Relaxed surfaces of Ni2As (P-62m)

Miller indices refer to the conventional cell with roughly a = 6.1 Å, c = 3.5 Å. A slab's termination, or an adsorbate's site, needn't be the most stable one. Unless it was free, the lattice is the bulk crystal's, which may come from another functional.

A (0001) slab (9 As and 18 Ni atoms), relaxed in RPBE with the first 14 atoms held:
27
Lattice="6.1847 0 0 -3.0923 5.3561 0 0 0 22.7805" pbc="T T F"
As 3.092 1.785 5.659
As 0 3.571 5.659
Ni 1.643 0 5.938
Ni -0.821 1.423 5.938
Ni 2.271 3.933 5.938
As 0 0 7.509
Ni 3.711 0 7.52
Ni 1.237 2.142 7.52
Ni -1.856 3.214 7.52
Ni 1.599 0 9.26
Ni -0.799 1.385 9.26
As 3.092 1.785 9.26
As 0 3.571 9.26
Ni 2.293 3.971 9.26
As 0 0 11.004
Ni 3.723 0 11.013
Ni 1.231 2.132 11.013
Ni -1.862 3.224 11.013
Ni 1.577 0 12.729
Ni -0.789 1.366 12.729
Ni 2.304 3.99 12.729
As 3.092 1.785 12.81
As 0 3.571 12.81
Ni 3.83 0 14.18
Ni 1.177 2.039 14.18
Ni -1.915 3.317 14.18
As 0 0 14.724

A (0001) slab (9 As and 18 Ni atoms), relaxed in RPBE with the first 13 atoms held:
27
Lattice="6.1847 0 0 -3.0923 5.3561 0 0 0 22.7805" pbc="T T F"
As 0 0 5.545
Ni 3.829 0 6.091
Ni 1.178 2.04 6.091
Ni -1.915 3.316 6.091
Ni 1.578 0 7.539
Ni -0.789 1.366 7.539
As 3.092 1.785 7.463
As 0 3.571 7.463
Ni 2.304 3.99 7.539
As 0 0 9.26
Ni 3.721 0 9.26
Ni 1.232 2.134 9.26
Ni -1.86 3.222 9.26
Ni 1.605 0 10.992
Ni -0.803 1.39 10.992
As 3.092 1.785 11.04
As 0 3.571 11.04
Ni 2.29 3.966 10.992
As 0 0 12.751
Ni 3.716 0 12.751
Ni 1.235 2.138 12.751
Ni -1.858 3.218 12.751
Ni 1.642 0 14.329
Ni -0.821 1.422 14.329
Ni 2.271 3.934 14.329
As 3.092 1.785 14.625
As 0 3.571 14.625

A (0001) slab with H added as an adsorbate (9 As, 1 H and 18 Ni atoms), relaxed in RPBE with the first 13 atoms held:
28
Lattice="6.1847 0 0 -3.0923 5.3561 0 0 0 22.7805" pbc="T T F"
As 0 0 5.545
Ni 3.829 0 6.091
Ni 1.178 2.04 6.091
Ni -1.915 3.316 6.091
Ni 1.578 0 7.539
Ni -0.789 1.366 7.539
As 3.092 1.785 7.463
As 0 3.571 7.463
Ni 2.304 3.99 7.539
As 0 0 9.26
Ni 3.721 0 9.26
Ni 1.232 2.134 9.26
Ni -1.86 3.222 9.26
Ni 1.607 0 10.99
Ni -0.803 1.391 10.99
As 3.092 1.785 11.041
As 0 3.571 11.04
Ni 2.289 3.965 10.99
As 0 0 12.718
Ni 1.262 2.187 12.779
Ni -1.83 3.169 12.779
Ni 0.567 5.354 12.779
Ni 1.541 0 14.426
Ni -0.77 1.334 14.427
Ni 2.322 4.022 14.427
As 3.092 1.785 14.609
As 0 3.571 14.611
H 3.09 5.355 15.351

A (0001) slab with H added as an adsorbate (9 As, 1 H and 18 Ni atoms), relaxed in RPBE with the first 14 atoms held:
28
Lattice="6.1847 0 0 -3.0923 5.3561 0 0 0 22.7805" pbc="T T F"
As 3.092 1.785 5.659
As 0 3.571 5.659
Ni 1.643 0 5.938
Ni -0.821 1.423 5.938
Ni 2.271 3.933 5.938
As 0 0 7.509
Ni 3.711 0 7.52
Ni 1.237 2.142 7.52
Ni -1.856 3.214 7.52
Ni 1.599 0 9.26
Ni -0.799 1.385 9.26
As 3.092 1.785 9.26
As 0 3.571 9.26
Ni 2.293 3.971 9.26
Ni 3.722 0.075 10.95
Ni 1.296 2.095 10.95
Ni 4.259 3.186 10.95
As 0 0 11.063
As 0 3.571 12.397
Ni 1.663 0.252 12.751
Ni 5.135 1.315 12.751
Ni 2.479 3.789 12.751
As 3.092 1.785 13.977
Ni 0.801 2.282 14.228
Ni -1.516 3.522 14.228
Ni 0.716 4.908 14.228
As 0 0 14.635
H 0 3.571 15.133

A (0001) slab with S added as an adsorbate (9 As, 18 Ni and 1 S atoms), relaxed in RPBE with the first 14 atoms held:
28
Lattice="6.1847 0 0 -3.0923 5.3561 0 0 0 22.7805" pbc="T T F"
As 3.092 1.785 5.659
As 0 3.571 5.659
Ni 1.643 0 5.938
Ni -0.821 1.423 5.938
Ni 2.271 3.933 5.938
As 0 0 7.509
Ni 3.711 0 7.52
Ni 1.237 2.142 7.52
Ni -1.856 3.214 7.52
Ni 1.599 0 9.26
Ni -0.799 1.385 9.26
As 3.092 1.785 9.26
As 0 3.571 9.26
Ni 2.293 3.971 9.26
Ni 3.741 0.041 10.944
Ni 1.257 2.095 10.944
Ni 4.278 3.22 10.944
As 0 0 11.046
As 0 3.571 12.43
Ni 1.681 0.214 12.715
Ni 5.159 1.349 12.715
Ni 2.437 3.793 12.715
As 3.092 1.785 13.925
Ni 0.826 2.221 14.288
Ni -1.581 3.53 14.288
Ni 0.756 4.961 14.288
As 0 0 14.604
S 0 3.571 15.799

A (0001) slab with S added as an adsorbate (9 As, 18 Ni and 1 S atoms), relaxed in RPBE with the first 13 atoms held:
28
Lattice="6.1847 0 0 -3.0923 5.3561 0 0 0 22.7805" pbc="T T F"
As 0 0 5.545
Ni 3.829 0 6.091
Ni 1.178 2.04 6.091
Ni -1.915 3.316 6.091
Ni 1.578 0 7.539
Ni -0.789 1.366 7.539
As 3.092 1.785 7.463
As 0 3.571 7.463
Ni 2.304 3.99 7.539
As 0 0 9.26
Ni 3.721 0 9.26
Ni 1.232 2.134 9.26
Ni -1.86 3.222 9.26
Ni 1.608 0 11.003
Ni -0.804 1.393 11.003
As 3.092 1.785 11.002
As 0 3.571 11.002
Ni 2.288 3.964 11.003
As 0 0 12.741
Ni 3.687 0 12.774
Ni 1.249 2.163 12.774
Ni -1.844 3.193 12.774
Ni 1.597 0 14.474
Ni -0.799 1.384 14.473
Ni 2.293 3.972 14.473
As 3.092 1.785 14.555
As 0 3.571 14.555
S 6.184 0 16

A (0001) slab (9 As and 18 Ni atoms), relaxed in RPBE with the first 14 atoms held:
27
Lattice="6.1847 0 0 -3.0923 5.3561 0 0 0 22.7805" pbc="T T F"
As 3.092 1.785 5.659
As 0 3.571 5.659
Ni 1.643 0 5.938
Ni -0.821 1.423 5.938
Ni 2.271 3.933 5.938
As 0 0 7.509
Ni 3.711 0 7.52
Ni 1.237 2.142 7.52
Ni -1.856 3.214 7.52
Ni 1.599 0 9.26
Ni -0.799 1.385 9.26
As 3.092 1.785 9.26
As 0 3.571 9.26
Ni 2.293 3.971 9.26
Ni 3.751 0.021 10.928
Ni 1.235 2.097 10.928
Ni 4.291 3.238 10.928
As 0 0 11.082
As 0 3.571 12.444
Ni 1.744 0.246 12.711
Ni 5.1 1.387 12.711
Ni 2.433 3.723 12.711
As 3.092 1.785 14.124
Ni 0.825 2.21 14.152
Ni -1.591 3.537 14.152
Ni 0.766 4.965 14.152
As 0 0 14.578
